Relaxed structures from a DFT study of Zn on Al's site next to a vacancy of N in AlN (P63mc)

They can include metastable forms and reference structures, such as a clean host or a free molecule. Learned potentials proposed many of the starting structures, and made any amorphous part.

A periodic cell (Al149N149Zn, charge +2), relaxed in DD-r2SCAN (23.6% exact exchange):
299
Lattice="15.468 0 0 -7.734 13.3956 0 0 0 14.8518" pbc="T T T"
Al 6.184 1.801 0
Al 12.375 1.776 -0.001
Al -1.52 4.412 -0.001
Al 10.792 4.41 -0.001
Al 1.555 4.463 -0.001
Al 7.719 4.46 0
Al 0.011 7.137 0.021
Al 3.099 7.137 -0.001
Al 9.25 7.14 0.013
Al 1.606 9.826 -0.001
Al -3.106 12.531 0.013
Al 3.102 12.506 -0.001
Al 0.029 12.56 -0.001
Al -3.108 6.746 0.143
Zn -4.91 9.979 0.114
Al -1.21 10.034 0.143
N -0.002 1.788 1.887
N 3.093 1.787 1.887
N 6.188 1.787 1.89
N 9.281 1.785 1.887
N 12.373 1.788 1.887
N -1.549 4.475 1.886
N 1.544 4.466 1.888
N 4.639 4.466 1.888
N 7.734 4.463 1.89
N 10.829 4.475 1.887
N -3.09 7.145 1.904
N -0.003 7.146 1.904
N 3.09 7.145 1.888
N 6.186 7.144 1.887
N 9.281 7.141 1.903
N -1.546 9.819 1.904
N 1.536 9.82 1.886
N 4.637 9.824 1.887
N 7.742 9.817 1.888
N -6.178 12.498 1.888
N -3.091 12.503 1.903
N -0.008 12.496 1.887
N 3.091 12.502 1.887
N 6.189 12.501 1.885
N -4.622 9.812 2.02
Al 1.547 0.893 2.473
Al 4.638 0.904 2.478
Al 7.732 0.901 2.479
Al 10.828 0.892 2.476
Al 13.922 0.89 2.473
Al 0.006 3.567 2.479
Al 3.094 3.572 2.474
Al 6.184 3.574 2.476
Al 9.273 3.569 2.479
Al 12.373 3.566 2.48
Al -1.519 6.238 2.524
Al 1.559 6.244 2.482
Al 4.641 6.25 2.474
Al 7.723 6.247 2.478
Al 10.793 6.243 2.522
Al -3.098 8.932 2.524
Al 0.025 8.912 2.524
Al 3.101 8.927 2.479
Al 6.187 8.929 2.473
Al 9.274 8.922 2.513
Al -4.637 11.619 2.513
Al -1.558 11.642 2.522
Al 1.551 11.613 2.48
Al 4.643 11.61 2.473
Al 7.736 11.607 2.47
N 1.545 0.895 4.362
N 4.641 0.895 4.366
N 7.733 0.891 4.365
N 10.826 0.893 4.364
N 13.919 0.894 4.362
N -0.003 3.575 4.365
N 3.091 3.573 4.363
N 6.186 3.572 4.364
N 9.282 3.573 4.365
N 12.374 3.573 4.365
N 7.732 6.249 4.366
N -1.55 6.252 4.394
N 1.544 6.252 4.368
N 4.638 6.252 4.363
N 10.833 6.254 4.393
N -3.077 8.92 4.403
N -0.003 8.932 4.394
N 3.089 8.931 4.365
N 6.184 8.93 4.362
N 9.277 8.926 4.4
N -4.639 11.614 4.4
N -1.547 11.602 4.393
N 1.545 11.609 4.365
N 4.638 11.61 4.362
N 7.733 11.609 4.361
Al -0.002 1.785 4.948
Al 3.091 1.789 4.949
Al 4.638 4.466 4.949
Al 6.183 7.144 4.949
Al 4.64 9.825 4.948
Al 6.185 12.503 4.946
Al 6.186 1.79 4.951
Al 9.282 1.785 4.951
Al 12.374 1.782 4.951
Al -1.547 4.452 4.962
Al 1.548 4.462 4.953
Al 7.73 4.463 4.951
Al 10.827 4.454 4.96
Al -3.092 7.143 4.997
Al 0.009 7.139 4.971
Al 3.096 7.144 4.953
Al 9.268 7.14 4.967
Al -4.64 9.823 4.968
Al -1.546 9.822 4.997
Al 1.557 9.829 4.962
Al 7.723 9.828 4.954
Al -6.197 12.509 4.954
Al -3.097 12.515 4.967
Al 0.009 12.508 4.96
Al 3.097 12.504 4.951
N -0.004 1.787 6.837
N 3.091 1.788 6.838
N 6.188 1.787 6.84
N 9.281 1.785 6.84
N 12.373 1.786 6.84
N -1.549 4.46 6.847
N 1.544 4.465 6.842
N 4.638 4.466 6.838
N 7.733 4.463 6.84
N 10.827 4.459 6.844
N 3.092 7.145 6.842
N 6.183 7.145 6.838
N 9.274 7.138 6.849
N 1.549 9.827 6.846
N 4.637 9.825 6.837
N 7.725 9.828 6.84
N -6.196 12.508 6.84
N -3.092 12.511 6.849
N 0.005 12.505 6.844
N 3.092 12.503 6.84
N 6.183 12.504 6.836
N 0.003 7.142 6.853
N -3.094 7.151 6.898
N -4.633 9.819 6.882
N -1.553 9.82 6.898
Al 1.543 0.899 7.421
Al 4.638 0.906 7.425
Al 7.734 0.9 7.425
Al 10.827 0.893 7.424
Al 13.919 0.892 7.423
Al 0.003 3.567 7.426
Al 3.094 3.573 7.424
Al 6.184 3.574 7.423
Al 9.274 3.568 7.425
Al 12.373 3.565 7.43
Al -1.532 6.236 7.427
Al 1.556 6.246 7.43
Al 4.639 6.25 7.424
Al 7.721 6.246 7.425
Al 10.809 6.236 7.423
Al 0.019 8.924 7.427
Al 3.099 8.93 7.426
Al 6.179 8.929 7.421
Al 9.259 8.925 7.411
Al -4.648 11.63 7.411
Al -1.543 11.632 7.423
Al 1.552 11.614 7.43
Al 4.64 11.611 7.423
Al 7.726 11.614 7.422
Al -3.099 8.933 7.473
N 1.544 0.903 9.31
N 4.638 0.903 9.313
N 7.733 0.9 9.315
N 10.826 0.893 9.316
N 13.919 0.894 9.314
N 0.003 3.57 9.317
N 3.093 3.574 9.314
N 6.183 3.574 9.313
N 9.274 3.569 9.315
N 12.373 3.571 9.322
N -1.53 6.234 9.316
N 1.549 6.249 9.32
N 7.724 6.247 9.313
N 10.808 6.232 9.31
N 4.637 6.25 9.314
N 0.023 8.924 9.316
N 3.096 8.928 9.317
N 6.176 8.927 9.31
N 9.251 8.923 9.299
N -4.649 11.638 9.299
N -1.54 11.636 9.31
N 1.546 11.611 9.322
N 4.638 11.61 9.314
N 7.729 11.612 9.311
N -3.098 8.932 9.481
Al -3.098 7.046 9.843
Al -4.739 9.88 9.84
Al -1.465 9.876 9.843
Al -0.002 1.784 9.897
Al 3.091 1.792 9.898
Al 6.184 1.793 9.897
Al 9.281 1.786 9.896
Al 12.374 1.78 9.9
Al -1.54 4.443 9.902
Al 10.816 4.444 9.9
Al 1.55 4.462 9.899
Al 4.638 4.466 9.897
Al 7.726 4.463 9.897
Al 0.013 7.136 9.9
Al 3.098 7.142 9.899
Al 6.18 7.143 9.898
Al 9.261 7.137 9.889
Al 1.569 9.827 9.902
Al 4.64 9.825 9.897
Al 7.707 9.828 9.892
Al -6.205 12.523 9.892
Al -3.098 12.522 9.889
Al 0.012 12.523 9.9
Al 3.098 12.505 9.9
Al 6.183 12.504 9.898
Al -3.11 8.939 11.663
N -0.004 1.788 11.787
N 3.092 1.787 11.79
N 6.185 1.789 11.788
N 9.281 1.785 11.787
N 12.373 1.787 11.793
N -1.549 4.467 11.797
N 1.545 4.468 11.792
N 4.638 4.466 11.788
N 7.73 4.465 11.788
N 10.825 4.464 11.794
N -3.099 7.123 11.77
N -0.007 7.148 11.797
N 3.09 7.144 11.792
N 6.185 7.144 11.79
N 9.279 7.138 11.775
N -4.677 9.844 11.754
N -1.531 9.838 11.77
N 1.544 9.823 11.797
N 4.637 9.825 11.788
N 7.724 9.826 11.777
N -6.195 12.509 11.777
N -3.09 12.506 11.775
N -0.001 12.505 11.794
N 3.092 12.503 11.793
N 6.184 12.504 11.79
Al 1.544 0.897 12.37
Al 4.639 0.9 12.373
Al 7.731 0.904 12.365
Al 10.827 0.893 12.371
Al 13.921 0.891 12.372
Al 0.006 3.567 12.367
Al 3.095 3.573 12.373
Al 6.182 3.575 12.372
Al 9.269 3.568 12.365
Al 12.371 3.567 12.37
Al -1.543 6.248 12.357
Al 1.551 6.248 12.374
Al 4.64 6.249 12.373
Al 7.726 6.248 12.373
Al 10.807 6.247 12.355
Al 0.005 8.928 12.357
Al 3.101 8.927 12.367
Al 6.182 8.93 12.37
Al 9.258 8.921 12.366
Al -4.644 11.633 12.366
Al -1.554 11.629 12.355
Al 1.549 11.614 12.37
Al 4.641 11.609 12.372
Al 7.732 11.61 12.368
N 9.195 8.862 14.219
N -4.624 11.717 14.219
N 1.542 0.911 14.261
N 4.65 0.906 14.266
N 7.733 0.911 14.259
N 10.824 0.894 14.265
N 13.921 0.894 14.265
N 0.01 3.569 14.26
N 3.093 3.577 14.264
N 6.182 3.575 14.263
N 9.264 3.563 14.259
N 12.372 3.579 14.271
N 4.636 6.248 14.264
N 7.727 6.235 14.266
N 10.809 6.234 14.258
N -1.544 6.25 14.262
N 1.537 6.256 14.269
N 0.002 8.927 14.262
N 3.101 8.922 14.26
N 6.168 8.925 14.261
N -1.541 11.633 14.258
N 1.539 11.607 14.271
N 4.639 11.608 14.265
N 7.74 11.606 14.264
Al 0.001 1.782 14.85
Al 3.094 1.792 14.847
Al 4.639 4.466 14.85
Al 6.182 7.14 14.847
Al 4.643 9.824 14.85
Al 7.706 9.812 14.843
Al -6.192 12.532 14.843
Al 6.19 12.5 14.847
Al 9.281 1.786 14.85

A periodic cell (Al149N149Zn, charge +1, net moment 1 μB), relaxed in DD-r2SCAN (23.6% exact exchange):
299
Lattice="15.468 0 0 -7.734 13.3956 0 0 0 14.8518" pbc="T T T"
Al -0.002 1.787 0
Al 6.187 1.794 0.002
Al 9.281 1.785 0
Al 12.374 1.781 0
Al -1.54 4.443 0.004
Al 10.816 4.445 0.003
Al 1.549 4.464 0
Al 4.639 4.465 -0.001
Al 7.726 4.461 0.002
Al 0.008 7.139 0.013
Al 3.096 7.142 0
Al 9.258 7.144 0.008
Al 1.569 9.828 0.004
Al 4.638 9.824 0
Al -3.105 12.522 0.008
Al 0.011 12.522 0.003
Al 3.097 12.505 0
Al -3.098 6.988 0.063
Zn -4.774 9.9 0.067
Al -1.414 9.904 0.062
N -0.002 1.788 1.89
N 3.093 1.786 1.889
N 6.188 1.787 1.892
N 9.28 1.786 1.89
N 12.373 1.788 1.89
N -1.548 4.47 1.891
N 1.545 4.466 1.89
N 4.639 4.465 1.89
N 7.733 4.463 1.892
N 10.828 4.471 1.891
N -3.09 7.147 1.897
N -0.002 7.145 1.897
N 3.091 7.145 1.89
N 6.186 7.144 1.889
N 9.281 7.141 1.898
N -1.548 9.818 1.897
N 1.541 9.821 1.891
N 4.637 9.824 1.89
N 7.738 9.819 1.891
N -6.182 12.5 1.891
N -3.091 12.504 1.898
N -0.005 12.499 1.891
N 3.091 12.502 1.89
N 6.188 12.502 1.889
N -4.625 9.814 2.019
Al 1.547 0.892 2.473
Al 4.639 0.898 2.477
Al 7.733 0.897 2.478
Al 10.827 0.893 2.476
Al 13.921 0.891 2.474
Al 0.002 3.569 2.478
Al 3.094 3.571 2.474
Al 6.185 3.573 2.477
Al 9.277 3.571 2.478
Al 12.373 3.569 2.479
Al -1.533 6.243 2.5
Al 1.553 6.247 2.48
Al 7.728 6.249 2.477
Al 10.81 6.248 2.498
Al 4.641 6.251 2.474
Al -3.097 8.931 2.514
Al 0.013 8.922 2.5
Al 3.097 8.929 2.478
Al 6.187 8.93 2.473
Al 9.278 8.926 2.5
Al -4.638 11.613 2.5
Al -1.553 11.625 2.497
Al 1.548 11.611 2.479
Al 4.642 11.61 2.474
Al 7.737 11.607 2.472
N 1.545 0.895 4.364
N 4.641 0.895 4.367
N 7.733 0.892 4.366
N 10.826 0.893 4.365
N 13.919 0.894 4.364
N -0.002 3.574 4.366
N 3.092 3.573 4.365
N 6.186 3.572 4.366
N 9.281 3.572 4.366
N 12.374 3.572 4.367
N 7.732 6.249 4.367
N -1.549 6.251 4.38
N 1.545 6.252 4.368
N 4.638 6.251 4.365
N 10.832 6.253 4.38
N -3.078 8.921 4.398
N -0.001 8.931 4.38
N 3.091 8.93 4.366
N 6.184 8.93 4.364
N 9.274 8.925 4.392
N -4.64 11.618 4.392
N -1.547 11.604 4.38
N 1.546 11.609 4.367
N 4.639 11.61 4.364
N 7.733 11.61 4.365
Al -0.002 1.785 4.949
Al 3.091 1.788 4.949
Al 4.639 4.465 4.95
Al 6.184 7.144 4.949
Al 4.64 9.824 4.949
Al 6.186 12.503 4.947
Al 6.187 1.788 4.951
Al 9.281 1.786 4.951
Al 12.374 1.784 4.951
Al -1.547 4.458 4.956
Al 1.547 4.463 4.952
Al 7.731 4.464 4.951
Al 10.827 4.46 4.955
Al -3.092 7.141 4.979
Al 0.004 7.141 4.961
Al 3.095 7.144 4.952
Al 9.273 7.141 4.96
Al -4.641 9.823 4.952
Al -1.544 9.823 4.979
Al 1.552 9.826 4.956
Al 7.726 9.825 4.953
Al -6.193 12.507 4.953
Al -3.095 12.51 4.96
Al 0.004 12.505 4.955
Al 3.095 12.503 4.951
N -0.003 1.787 6.839
N 3.092 1.788 6.839
N 6.187 1.787 6.841
N 9.28 1.786 6.841
N 12.373 1.786 6.841
N -1.548 4.463 6.845
N 1.545 4.465 6.842
N 4.639 4.466 6.84
N 7.733 4.464 6.841
N 10.827 4.461 6.843
N 0.001 7.143 6.849
N 3.092 7.145 6.842
N 6.184 7.144 6.839
N 9.277 7.139 6.847
N 1.548 9.825 6.845
N 4.637 9.824 6.839
N 7.727 9.826 6.842
N -6.194 12.507 6.842
N -3.091 12.508 6.847
N 0.003 12.504 6.843
N 3.092 12.503 6.841
N 6.183 12.504 6.838
N -3.094 7.145 6.874
N -4.637 9.821 6.859
N -1.548 9.822 6.874
Al 1.544 0.897 7.423
Al 4.639 0.901 7.424
Al 7.734 0.897 7.425
Al 10.827 0.893 7.425
Al 13.92 0.893 7.424
Al 0.001 3.569 7.426
Al 3.093 3.572 7.425
Al 6.185 3.573 7.424
Al 9.277 3.57 7.425
Al 12.373 3.568 7.427
Al -1.539 6.243 7.427
Al 1.551 6.248 7.428
Al 7.726 6.248 7.424
Al 10.817 6.242 7.424
Al 4.639 6.251 7.425
Al -3.098 8.932 7.446
Al 0.011 8.927 7.427
Al 3.096 8.93 7.426
Al 6.182 8.93 7.423
Al 9.269 8.928 7.413
Al -4.645 11.62 7.413
Al -1.544 11.623 7.424
Al 1.549 11.612 7.428
Al 4.64 11.61 7.424
Al 7.728 11.612 7.422
N 1.544 0.9 9.312
N 4.639 0.9 9.314
N 7.733 0.896 9.317
N 10.826 0.893 9.317
N 13.919 0.894 9.316
N 0 3.572 9.317
N 3.092 3.574 9.316
N 6.184 3.573 9.315
N 9.277 3.571 9.317
N 12.373 3.572 9.32
N -1.539 6.243 9.319
N 7.727 6.249 9.313
N 10.818 6.241 9.314
N 1.547 6.25 9.319
N 4.638 6.251 9.316
N 0.01 8.927 9.319
N 3.093 8.93 9.317
N 6.18 8.928 9.312
N 9.265 8.927 9.305
N -4.646 11.624 9.305
N -1.543 11.622 9.314
N 1.546 11.61 9.32
N 4.638 11.61 9.316
N 7.729 11.612 9.311
N -3.097 8.932 9.39
Al -0.002 1.785 9.899
Al 3.091 1.789 9.9
Al 6.185 1.79 9.899
Al 9.28 1.786 9.9
Al 12.373 1.783 9.901
Al -1.544 4.453 9.901
Al 1.548 4.463 9.9
Al 4.639 4.465 9.9
Al 7.729 4.464 9.899
Al 10.821 4.454 9.901
Al -3.097 7.099 9.859
Al 0.007 7.139 9.899
Al 3.096 7.143 9.9
Al 6.183 7.144 9.9
Al 9.268 7.14 9.89
Al -1.51 9.849 9.859
Al 1.558 9.826 9.901
Al 4.639 9.825 9.899
Al 7.718 9.827 9.893
Al -4.69 9.851 9.858
Al -6.199 12.513 9.893
Al -3.097 12.514 9.89
Al 0.006 12.513 9.901
Al 3.095 12.504 9.901
Al 6.184 12.504 9.9
N -0.004 1.788 11.79
N 3.092 1.786 11.791
N 6.187 1.787 11.79
N 9.28 1.786 11.791
N 12.372 1.787 11.793
N -1.549 4.467 11.795
N 1.544 4.466 11.792
N 4.638 4.466 11.791
N 7.732 4.464 11.79
N 10.826 4.465 11.794
N -3.097 7.128 11.783
N -0.004 7.146 11.794
N 3.091 7.145 11.792
N 6.185 7.145 11.791
N 9.279 7.139 11.776
N -4.667 9.838 11.771
N -1.535 9.834 11.783
N 1.543 9.824 11.795
N 4.636 9.825 11.79
N 7.725 9.827 11.778
N -6.196 12.508 11.778
N -3.09 12.506 11.776
N -0.001 12.503 11.794
N 3.091 12.503 11.793
N 6.184 12.504 11.791
Al -3.107 8.937 11.965
Al 1.543 0.895 12.374
Al 4.639 0.898 12.375
Al 7.732 0.899 12.373
Al 10.827 0.893 12.375
Al 13.92 0.892 12.375
Al 0.002 3.569 12.374
Al 3.094 3.572 12.375
Al 6.184 3.573 12.375
Al 9.274 3.57 12.373
Al 12.372 3.568 12.375
Al -1.538 6.245 12.368
Al 1.551 6.248 12.376
Al 7.728 6.249 12.375
Al 10.807 6.246 12.366
Al 4.64 6.25 12.375
Al 0.01 8.926 12.368
Al 3.097 8.93 12.374
Al 6.183 8.932 12.374
Al 9.256 8.921 12.374
Al -4.645 11.635 12.374
Al -1.553 11.629 12.366
Al 1.548 11.613 12.375
Al 4.64 11.61 12.375
Al 7.732 11.61 12.372
N 9.201 8.869 14.224
N -4.627 11.709 14.224
N 1.54 0.907 14.265
N 4.65 0.905 14.267
N 7.733 0.896 14.265
N 10.825 0.894 14.267
N 13.919 0.894 14.267
N 0 3.576 14.265
N 3.092 3.575 14.266
N 6.185 3.573 14.266
N 9.277 3.571 14.265
N 12.372 3.576 14.269
N 7.728 6.236 14.267
N -1.547 6.256 14.264
N 1.541 6.254 14.268
N 4.636 6.25 14.266
N 10.825 6.255 14.262
N -0.005 8.927 14.264
N 3.089 8.928 14.265
N 6.171 8.928 14.265
N -1.552 11.609 14.262
N 1.542 11.608 14.269
N 4.638 11.61 14.267
N 7.737 11.607 14.265
Al 3.093 1.788 14.848
Al 6.185 7.143 14.848
Al 7.722 9.815 14.847
Al -6.187 12.517 14.847
Al 6.189 12.501 14.849

A periodic cell (Al149N149Zn), relaxed in DD-r2SCAN (23.6% exact exchange):
299
Lattice="15.468 0 0 -7.734 13.3956 0 0 0 14.8518" pbc="T T T"
Al -0.001 1.786 0
Al 6.188 1.79 0.002
Al 9.281 1.786 0.001
Al 12.374 1.785 0
Al -1.549 4.463 0.003
Al 1.547 4.465 0.001
Al 4.64 4.465 0
Al 7.73 4.462 0.002
Al 10.826 4.464 0.002
Al -3.101 7.127 0.008
Al 0.002 7.143 0.006
Al 3.094 7.144 0.001
Al 9.266 7.148 0.001
Al -1.535 9.838 0.008
Al 1.547 9.826 0.003
Al 4.64 9.824 0
Al -3.105 12.513 0.001
Al 0 12.504 0.002
Al 3.095 12.503 0
N -0.001 1.788 1.892
N 3.094 1.787 1.89
N 6.189 1.787 1.893
N 9.281 1.786 1.891
N 12.374 1.787 1.891
N -1.548 4.469 1.891
N 1.546 4.466 1.892
N 4.64 4.465 1.891
N 7.734 4.463 1.893
N 10.829 4.469 1.891
N 0 7.144 1.893
N 3.092 7.145 1.892
N 6.186 7.143 1.89
N 9.279 7.139 1.894
N -3.09 7.152 1.883
N -1.552 9.816 1.883
N 1.543 9.822 1.891
N 4.638 9.823 1.892
N 7.737 9.821 1.891
N -6.184 12.501 1.891
N -3.09 12.506 1.894
N -0.003 12.499 1.891
N 3.092 12.502 1.891
N 6.188 12.502 1.891
N -4.623 9.813 1.998
Al 1.547 0.889 2.471
Al 4.64 0.893 2.475
Al 7.733 0.893 2.476
Al 10.828 0.893 2.476
Al 13.922 0.891 2.474
Al 0 3.571 2.476
Al 3.093 3.571 2.474
Al 6.186 3.572 2.476
Al 9.28 3.573 2.476
Al 12.374 3.572 2.477
Al 1.549 6.25 2.478
Al -1.544 6.251 2.48
Al 4.641 6.251 2.474
Al 7.733 6.251 2.475
Al 10.822 6.255 2.477
Al -3.097 8.932 2.503
Al 0.002 8.928 2.48
Al 3.094 8.93 2.476
Al 6.191 8.931 2.471
Al 9.289 8.932 2.477
Al -4.637 11.601 2.477
Al -1.553 11.612 2.477
Al 1.546 11.61 2.477
Al 4.642 11.609 2.474
Al 7.739 11.606 2.471
N 1.545 0.895 4.365
N 4.642 0.895 4.367
N 7.734 0.892 4.367
N 10.827 0.893 4.367
N 13.92 0.894 4.366
N -0.001 3.573 4.367
N 3.093 3.573 4.366
N 6.186 3.572 4.367
N 9.282 3.572 4.367
N 12.374 3.572 4.367
N 7.733 6.249 4.367
N -1.547 6.25 4.368
N 1.545 6.252 4.368
N 4.639 6.251 4.366
N 10.831 6.252 4.368
N -3.078 8.921 4.391
N 0 8.931 4.368
N 3.092 8.93 4.367
N 6.184 8.93 4.365
N 9.273 8.924 4.378
N -4.639 11.619 4.378
N -1.546 11.605 4.368
N 1.546 11.609 4.367
N 4.639 11.61 4.366
N 7.733 11.61 4.366
Al 0 1.786 4.949
Al 3.093 1.786 4.948
Al 4.639 4.465 4.95
Al 6.186 7.145 4.948
Al -4.641 9.823 4.935
Al 4.64 9.824 4.949
Al 7.732 9.823 4.949
Al -6.188 12.504 4.949
Al 6.188 12.502 4.948
Al 6.187 1.787 4.95
Al 9.281 1.786 4.951
Al 12.374 1.785 4.951
Al -1.547 4.464 4.953
Al 1.547 4.465 4.951
Al 7.733 4.465 4.95
Al 10.827 4.465 4.951
Al -3.092 7.141 4.964
Al 0 7.144 4.954
Al 3.094 7.144 4.951
Al 9.278 7.144 4.952
Al -1.543 9.823 4.964
Al 1.548 9.824 4.953
Al -3.095 12.504 4.952
Al 0 12.502 4.951
Al 3.094 12.503 4.951
N -0.002 1.787 6.84
N 3.093 1.787 6.84
N 6.188 1.787 6.841
N 9.281 1.786 6.842
N 12.373 1.787 6.842
N -1.547 4.466 6.845
N 1.546 4.466 6.843
N 4.639 4.466 6.841
N 7.733 4.464 6.841
N 10.827 4.464 6.843
N -0.001 7.145 6.846
N 3.092 7.145 6.843
N 6.185 7.144 6.84
N 9.281 7.141 6.844
N -4.64 9.823 6.838
N 1.546 9.823 6.845
N 4.638 9.824 6.84
N 7.73 9.824 6.841
N -6.19 12.505 6.841
N -3.091 12.504 6.844
N 0 12.503 6.843
N 3.092 12.503 6.842
N 6.185 12.504 6.839
N -3.093 7.141 6.853
N -1.544 9.824 6.853
Al 1.546 0.894 7.423
Al 4.639 0.895 7.424
Al 7.733 0.894 7.426
Al 10.827 0.893 7.426
Al 13.921 0.893 7.425
Al 0 3.571 7.427
Al 3.093 3.572 7.425
Al 6.186 3.572 7.425
Al 9.279 3.572 7.426
Al 12.373 3.571 7.427
Al -1.546 6.25 7.431
Al 10.825 6.249 7.428
Al 1.547 6.251 7.427
Al 4.64 6.251 7.425
Al 7.731 6.25 7.424
Al -3.097 8.932 7.424
Al 0.001 8.93 7.431
Al 3.094 8.931 7.426
Al 6.185 8.93 7.423
Al 9.279 8.931 7.417
Al -4.642 11.61 7.417
Al -1.546 11.612 7.428
Al 1.547 11.61 7.427
Al 4.64 11.61 7.425
Al 7.732 11.61 7.422
N 1.546 0.896 9.313
N 4.639 0.896 9.313
N 7.733 0.893 9.317
N 10.827 0.893 9.318
N 13.92 0.894 9.316
N -0.002 3.573 9.318
N 3.092 3.573 9.317
N 6.186 3.573 9.316
N 9.28 3.572 9.317
N 12.373 3.572 9.319
N 10.828 6.25 9.32
N -1.548 6.252 9.325
N 1.546 6.252 9.319
N 4.639 6.251 9.317
N 7.73 6.25 9.313
N -3.096 8.931 9.325
N -0.001 8.931 9.325
N 3.092 8.931 9.318
N 6.184 8.929 9.313
N 9.279 8.931 9.311
N -4.642 11.611 9.311
N -1.546 11.61 9.32
N 1.546 11.61 9.319
N 4.639 11.61 9.316
N 7.731 11.611 9.31
Al 0 1.785 9.901
Al 3.092 1.786 9.901
Al 6.185 1.787 9.9
Al 9.28 1.786 9.901
Al 12.374 1.785 9.902
Al -1.548 4.463 9.903
Al 1.547 4.464 9.902
Al 4.64 4.465 9.901
Al 7.732 4.466 9.9
Al 10.826 4.463 9.902
Al -3.097 7.143 9.894
Al 0.001 7.143 9.903
Al 3.094 7.144 9.902
Al 6.186 7.145 9.901
Al 9.276 7.144 9.895
Al -4.65 9.829 9.892
Al -1.548 9.827 9.894
Al 1.548 9.825 9.903
Al 4.64 9.824 9.901
Al 7.73 9.825 9.895
Al -6.191 12.504 9.895
Al -3.096 12.506 9.895
Al 0 12.505 9.902
Al 3.094 12.503 9.902
Al 6.187 12.502 9.901
N -0.002 1.788 11.792
N 3.092 1.786 11.792
N 6.187 1.787 11.79
N 9.28 1.786 11.793
N 12.373 1.787 11.793
N -1.549 4.469 11.795
N 1.545 4.466 11.793
N 4.639 4.466 11.792
N 7.733 4.464 11.79
N 10.827 4.466 11.794
N -3.097 7.15 11.805
N -0.002 7.145 11.795
N 3.092 7.145 11.793
N 6.186 7.145 11.792
N 9.279 7.138 11.778
N -4.645 9.826 11.792
N -1.553 9.823 11.805
N 1.542 9.823 11.795
N 4.637 9.824 11.792
N 7.729 9.826 11.779
N -6.193 12.505 11.779
N -3.09 12.507 11.778
N -0.001 12.502 11.794
N 3.092 12.502 11.793
N 6.185 12.503 11.791
Al -3.107 8.938 12.316
Al 1.545 0.89 12.378
Al 4.64 0.894 12.377
Al 7.732 0.895 12.376
Al 10.827 0.893 12.377
Al 13.921 0.892 12.377
Al 0 3.571 12.377
Al 3.093 3.571 12.377
Al 6.186 3.572 12.377
Al 9.278 3.572 12.376
Al 12.373 3.571 12.377
Al -1.544 6.251 12.376
Al 1.548 6.25 12.377
Al 4.641 6.252 12.377
Al 7.732 6.251 12.377
Al 10.814 6.251 12.373
Al 0.002 8.928 12.376
Al 3.094 8.931 12.377
Al 6.188 8.933 12.378
Al 9.267 8.924 12.383
Al -4.642 11.624 12.383
Al -1.554 11.621 12.373
Al 1.546 11.611 12.377
Al 4.641 11.61 12.377
Al 7.736 11.608 12.375
N 9.22 8.876 14.232
N -4.624 11.689 14.232
N 1.541 0.9 14.268
N 4.65 0.906 14.267
N 7.734 0.892 14.268
N 10.827 0.893 14.268
N 13.919 0.894 14.268
N -0.004 3.578 14.268
N 3.092 3.574 14.268
N 6.187 3.572 14.267
N 9.281 3.573 14.268
N 12.373 3.575 14.269
N 7.727 6.236 14.267
N -1.553 6.263 14.267
N 1.543 6.253 14.269
N 4.637 6.251 14.268
N 10.829 6.26 14.265
N -0.013 8.929 14.267
N 3.086 8.931 14.268
N 6.178 8.932 14.268
N -1.553 11.603 14.265
N 1.544 11.609 14.269
N 4.639 11.61 14.268
N 7.736 11.608 14.265
Al 3.093 1.784 14.849
Al 6.188 7.145 14.849
Zn -4.573 9.784 14.838
Al 7.747 9.816 14.848
Al -6.174 12.494 14.848
Al 6.193 12.499 14.85
